Relaxed structures: Ag3CuF8

One point defect at a time was put into Ag3CuF8: F vacancy (2-fold site); Cu-on-Ag antisite; Ag interstitial. The perfect cell has 24 atoms. Its lattice was held, and the atoms relaxed.

Ag3CuF8 (R-3m), spin-polarized, relaxed in r2SCAN:
{"group": "R-3m", "cell": {"a": 7.429, "c": 9.521}, "sites": [["Ag", "9d", 0, 0.5, 0.5], ["Cu", "3b", 0, 0, 0.5], ["F", "6c", 0, 0, 0.1413], ["F", "18h", 0.0873, 0.5436, 0.2785]]}

Ag3CuF8 (R-3m), spin-polarized, relaxed in PBEsol:
{"group": "R-3m", "cell": {"a": 7.447, "c": 9.41}, "sites": [["Ag", "9d", 0, 0.5, 0.5], ["Cu", "3b", 0, 0, 0.5], ["F", "6c", 0, 0, 0.1416], ["F", "18h", 0.0865, 0.5433, 0.2829]]}

Ag3CuF8 (R-3m), spin-polarized, relaxed in r2SCAN+rVV10:
{"group": "R-3m", "cell": {"a": 7.385, "c": 9.487}, "sites": [["Ag", "9d", 0, 0.5, 0.5], ["Cu", "3b", 0, 0, 0.5], ["F", "6c", 0, 0, 0.1409], ["F", "18h", 0.0863, 0.5431, 0.2784]]}

A neutral F vacancy (2-fold site) in Ag3CuF8 (R-3m), 24-atom cell, spin-polarized, relaxed in r2SCAN:
23
Lattice="-3.7145 6.4338 0 3.7145 6.4338 0 0 -4.2892 -6.3475" pbc="T T T"
F -0.087 -1.609 -5.876
F 1.35 0.88 -5.876
F -1.382 0.798 -5.845
F 0.05 8.549 -4.933
Cu -0.002 0.001 -4.815
Ag 1.904 3.19 -4.816
Ag -1.818 3.188 -4.704
Ag 0.045 6.414 -4.704
F 0.051 4.26 -4.58
F 0.013 1.567 -3.739
F -2.338 5.639 -3.749
F 2.364 5.639 -3.739
F 2.155 3.045 -2.613
F -2.293 2.877 -2.55
F 0.077 6.981 -2.55
F -0.084 4.338 -1.854
Ag 0.076 2.183 -1.646
Ag 1.862 5.276 -1.646
Ag -1.92 5.397 -1.595
Cu -0.027 8.594 -1.57
F -0.087 0.05 -1.333
F -1.332 7.758 -0.476
F 0.044 10.143 -0.476

A neutral F vacancy (2-fold site) in Ag3CuF8 (R-3m), 24-atom cell, spin-polarized, relaxed in PBEsol (doubtful):
23
Lattice="-3.7235 6.4494 0 3.7235 6.4494 0 0 -4.2996 -6.2734" pbc="T T T"
F -0.128 -1.638 -5.846
F -1.404 0.81 -5.82
F 1.355 0.93 -5.846
F 0.04 8.576 -4.854
Cu -0.006 0.004 -4.775
Ag 1.932 3.184 -4.754
Ag -1.807 3.193 -4.64
F 0.114 4.234 -4.552
Ag 0.055 6.418 -4.64
F 0.019 1.571 -3.653
F -2.332 5.646 -3.686
F 2.372 5.648 -3.653
F 2.178 3.042 -2.58
F -2.33 2.879 -2.516
F 0.066 7.028 -2.516
F -0.087 4.35 -1.851
Ag 0.059 2.187 -1.635
Ag 1.859 5.304 -1.635
Ag -1.928 5.413 -1.59
Cu -0.035 8.619 -1.54
F -0.088 0.051 -1.325
F -1.315 7.806 -0.448
F 0.029 10.134 -0.448

A neutral F vacancy (2-fold site) in Ag3CuF8 (R-3m), 24-atom cell, spin-polarized, relaxed in r2SCAN+rVV10:
23
Lattice="-3.6926 6.3958 0 3.6926 6.3958 0 0 -4.2639 -6.3247" pbc="T T T"
F -0.081 -1.605 -5.853
F 1.35 0.873 -5.853
F -1.378 0.796 -5.824
F 0.049 8.5 -4.923
Cu -0.001 0.001 -4.797
Ag 1.886 3.175 -4.825
Ag -1.813 3.173 -4.683
Ag 0.039 6.379 -4.683
F 0.043 4.239 -4.559
F 0.013 1.563 -3.726
F -2.318 5.602 -3.732
F 2.346 5.603 -3.726
F 2.147 3.024 -2.617
F -2.269 2.861 -2.534
F 0.081 6.93 -2.534
F -0.085 4.313 -1.853
Ag 0.083 2.171 -1.64
Ag 1.854 5.239 -1.64
Ag -1.911 5.367 -1.588
Cu -0.02 8.54 -1.556
F -0.088 0.051 -1.32
F -1.335 7.711 -0.474
F 0.04 10.093 -0.474

A neutral Cu-on-Ag antisite in Ag3CuF8 (R-3m), 24-atom cell, spin-polarized, relaxed in r2SCAN:
{"group": "C2/m", "cell": {"a": 12.868, "b": 7.429, "c": 7.661, "beta": 124.05}, "sites": [["Ag", "2a", 0, 0, 0], ["Ag", "4e", 0.25, 0.25, 0], ["Ag", "4f", 0.25, 0.25, 0.5], ["Cu", "2b", 0, 0.5, 0], ["Cu", "2c", 0, 0, 0.5], ["Cu", "2d", 0, 0.5, 0.5], ["F", "4i", 0.0683, 0.5, 0.7886], ["F", "4i", 0.0701, 0, 0.3341], ["F", "4i", 0.1613, 0.5, 0.5359], ["F", "4i", 0.1766, 0, 0.0359], ["F", "8j", 0.1184, 0.1811, 0.6682], ["F", "8j", 0.1186, 0.3175, 0.1678]]}

A neutral Cu-on-Ag antisite in Ag3CuF8 (R-3m), 24-atom cell, spin-polarized, relaxed in PBEsol:
{"group": "C2/m", "cell": {"a": 12.899, "b": 7.447, "c": 7.605, "beta": 124.43}, "sites": [["Ag", "2d", 0, 0.5, 0.5], ["Ag", "4e", 0.25, 0.25, 0], ["Ag", "4f", 0.25, 0.25, 0.5], ["Cu", "2a", 0, 0, 0], ["Cu", "2b", 0, 0.5, 0], ["Cu", "2c", 0, 0, 0.5], ["F", "4i", 0.0692, 0, 0.2855], ["F", "4i", 0.0718, 0.5, 0.8248], ["F", "4i", 0.1532, 0, 0.0343], ["F", "4i", 0.174, 0.5, 0.5383], ["F", "8j", 0.1163, 0.1758, 0.6657], ["F", "8j", 0.1207, 0.3211, 0.1731]]}

A neutral Cu-on-Ag antisite in Ag3CuF8 (R-3m), 24-atom cell, spin-polarized, relaxed in r2SCAN+rVV10:
{"group": "C2/m", "cell": {"a": 12.792, "b": 7.385, "c": 7.628, "beta": 123.99}, "sites": [["Ag", "2a", 0, 0, 0], ["Ag", "4e", 0.25, 0.25, 0], ["Ag", "4f", 0.25, 0.25, 0.5], ["Cu", "2b", 0, 0.5, 0], ["Cu", "2c", 0, 0, 0.5], ["Cu", "2d", 0, 0.5, 0.5], ["F", "4i", 0.0681, 0.5, 0.7898], ["F", "4i", 0.0707, 0, 0.3342], ["F", "4i", 0.1624, 0.5, 0.5364], ["F", "4i", 0.177, 0, 0.0363], ["F", "8j", 0.1183, 0.1823, 0.6678], ["F", "8j", 0.1191, 0.3163, 0.1678]]}

A neutral Ag interstitial in Ag3CuF8 (R-3m), 24-atom cell, spin-polarized, relaxed in r2SCAN:
{"group": "C2/m", "cell": {"a": 12.868, "b": 7.429, "c": 7.661, "beta": 124.05}, "sites": [["Ag", "2c", 0, 0, 0.5], ["Ag", "4i", 0.2449, 0, 0.2388], ["Ag", "8j", 0.0116, 0.2641, 0.2537], ["Cu", "4i", 0.2344, 0.5, 0.239], ["F", "4i", 0.072, 0, 0.2154], ["F", "4i", 0.0784, 0.5, 0.7149], ["F", "4i", 0.1715, 0.5, 0.4105], ["F", "4i", 0.1819, 0, 0.9019], ["F", "8j", 0.1258, 0.3125, 0.0742], ["F", "8j", 0.1599, 0.1981, 0.5919]]}

A neutral Ag interstitial in Ag3CuF8 (R-3m), 24-atom cell, spin-polarized, relaxed in PBEsol:
25
Lattice="-3.7235 6.4494 0 3.7235 6.4494 0 0 -4.2996 -6.2734" pbc="T T T"
F -0.319 -1.542 -5.761
F -1.467 0.847 -5.808
F 1.175 1.047 -5.761
F -0.023 8.613 -4.953
Ag -1.78 3.074 -4.753
Ag 0.171 6.454 -4.753
Cu -0.131 0.076 -4.668
Ag 1.872 3.219 -4.674
F 0.015 4.291 -4.517
F -2.391 5.68 -3.727
F -0.037 1.645 -3.603
F 2.28 5.659 -3.603
F -2.3 2.952 -2.728
F 0.017 6.966 -2.728
F 2.371 2.931 -2.603
F -0.035 4.32 -1.814
Ag -1.892 5.392 -1.657
Cu 0.112 8.535 -1.663
Ag -0.191 2.156 -1.578
Ag 1.76 5.537 -1.578
F 0.004 -0.002 -1.378
F -1.195 7.563 -0.57
F 0.3 10.152 -0.57
F 1.448 7.763 -0.522
Ag 1.852 3.23 -0.029

A neutral Ag interstitial in Ag3CuF8 (R-3m), 24-atom cell, spin-polarized, relaxed in r2SCAN+rVV10:
{"group": "C2/m", "cell": {"a": 12.792, "b": 7.385, "c": 7.628, "beta": 123.99}, "sites": [["Ag", "2c", 0, 0, 0.5], ["Ag", "4i", 0.2435, 0, 0.2378], ["Ag", "8j", 0.0113, 0.2646, 0.2543], ["Cu", "4i", 0.2345, 0.5, 0.2391], ["F", "4i", 0.0702, 0, 0.2143], ["F", "4i", 0.0788, 0.5, 0.7139], ["F", "4i", 0.1718, 0.5, 0.4117], ["F", "4i", 0.1811, 0, 0.9015], ["F", "8j", 0.1258, 0.3113, 0.074], ["F", "8j", 0.1602, 0.1997, 0.5919]]}
